Relaxed crystal structures

Fe2IrPt (P4/mmm), relaxed in PBE:
{"group": "P4/mmm", "cell": {"a": 2.749, "c": 7.211}, "sites": [["Pt", "1a", 0, 0, 0], ["Ir", "1b", 0, 0, 0.5], ["Fe", "2h", 0.5, 0.5, 0.2589]]}

MnFe2IrPt2 (P4/mmm), relaxed in PBE:
{"group": "P4/mmm", "cell": {"a": 2.766, "c": 10.921}, "sites": [["Mn", "1c", 0.5, 0.5, 0], ["Pt", "2g", 0, 0, 0.1729], ["Fe", "2h", 0.5, 0.5, 0.3422], ["Ir", "1b", 0, 0, 0.5]]}

MnFe2OsPt2 (P4/mmm), relaxed in PBE:
{"group": "P4/mmm", "cell": {"a": 2.758, "c": 10.878}, "sites": [["Mn", "1c", 0.5, 0.5, 0], ["Pt", "2g", 0, 0, 0.1728], ["Fe", "2h", 0.5, 0.5, 0.3452], ["Os", "1b", 0, 0, 0.5]]}

Ti5MnFe4Pt2 (P4/mmm), relaxed in PBE:
{"group": "P4/mmm", "cell": {"a": 2.918, "c": 19.338}, "sites": [["Mn", "1c", 0.5, 0.5, 0], ["Pt", "2g", 0, 0, 0.0953], ["Ti", "2h", 0.5, 0.5, 0.19], ["Fe", "2g", 0, 0, 0.2681], ["Ti", "2h", 0.5, 0.5, 0.3457], ["Fe", "2g", 0, 0, 0.423], ["Ti", "1d", 0.5, 0.5, 0.5]]}

MnFe2Ir2Pt (P4/mmm), relaxed in PBE:
{"group": "P4/mmm", "cell": {"a": 2.747, "c": 10.823}, "sites": [["Mn", "1c", 0.5, 0.5, 0], ["Ir", "2g", 0, 0, 0.1684], ["Fe", "2h", 0.5, 0.5, 0.3268], ["Pt", "1b", 0, 0, 0.5]]}

Mn2Fe4Ir3Pt3 (P4/mmm), relaxed in PBE:
{"group": "P4/mmm", "cell": {"a": 2.759, "c": 21.773}, "sites": [["Pt", "1a", 0, 0, 0], ["Mn", "2h", 0.5, 0.5, 0.0874], ["Pt", "2g", 0, 0, 0.1733], ["Fe", "2h", 0.5, 0.5, 0.2594], ["Ir", "2g", 0, 0, 0.3381], ["Fe", "2h", 0.5, 0.5, 0.4196], ["Ir", "1b", 0, 0, 0.5]]}

Mn2Fe7Pt3Si8 (P4/mmm), relaxed in PBE:
{"group": "P4/mmm", "cell": {"a": 2.775, "c": 30.454}, "sites": [["Pt", "1a", 0, 0, 0], ["Mn", "2h", 0.5, 0.5, 0.0613], ["Pt", "2g", 0, 0, 0.1275], ["Si", "2h", 0.5, 0.5, 0.1827], ["Fe", "2g", 0, 0, 0.2278], ["Si", "2h", 0.5, 0.5, 0.2742], ["Fe", "2g", 0, 0, 0.3192], ["Si", "2h", 0.5, 0.5, 0.3645], ["Fe", "2g", 0, 0, 0.4096], ["Si", "2h", 0.5, 0.5, 0.4548], ["Fe", "1b", 0, 0, 0.5]]}

Mn2Fe7Pt3Si8 (Pmmm), relaxed in PBE:
{"group": "Pmmm", "cell": {"a": 2.765, "b": 2.741, "c": 31.208}, "sites": [["Pt", "1a", 0, 0, 0], ["Mn", "2t", 0.5, 0.5, 0.0605], ["Pt", "2q", 0, 0, 0.1215], ["Si", "2r", 0, 0.5, 0.188], ["Fe", "2s", 0.5, 0, 0.2338], ["Si", "2r", 0, 0.5, 0.2782], ["Fe", "2s", 0.5, 0, 0.3232], ["Si", "2r", 0, 0.5, 0.367], ["Fe", "2s", 0.5, 0, 0.4116], ["Si", "2r", 0, 0.5, 0.4557], ["Fe", "1d", 0.5, 0, 0.5]]}

Mn2Fe7Pt3Si8 (P4/mmm), relaxed in PBE:
{"group": "P4/mmm", "cell": {"a": 2.747, "c": 31.637}, "sites": [["Pt", "1a", 0, 0, 0], ["Mn", "2h", 0.5, 0.5, 0.0598], ["Pt", "2g", 0, 0, 0.1179], ["Si", "2g", 0, 0, 0.1922], ["Fe", "2h", 0.5, 0.5, 0.2371], ["Si", "2g", 0, 0, 0.281], ["Fe", "2h", 0.5, 0.5, 0.3254], ["Si", "2g", 0, 0, 0.3686], ["Fe", "2h", 0.5, 0.5, 0.4128], ["Si", "2g", 0, 0, 0.4562], ["Fe", "1d", 0.5, 0.5, 0.5]]}
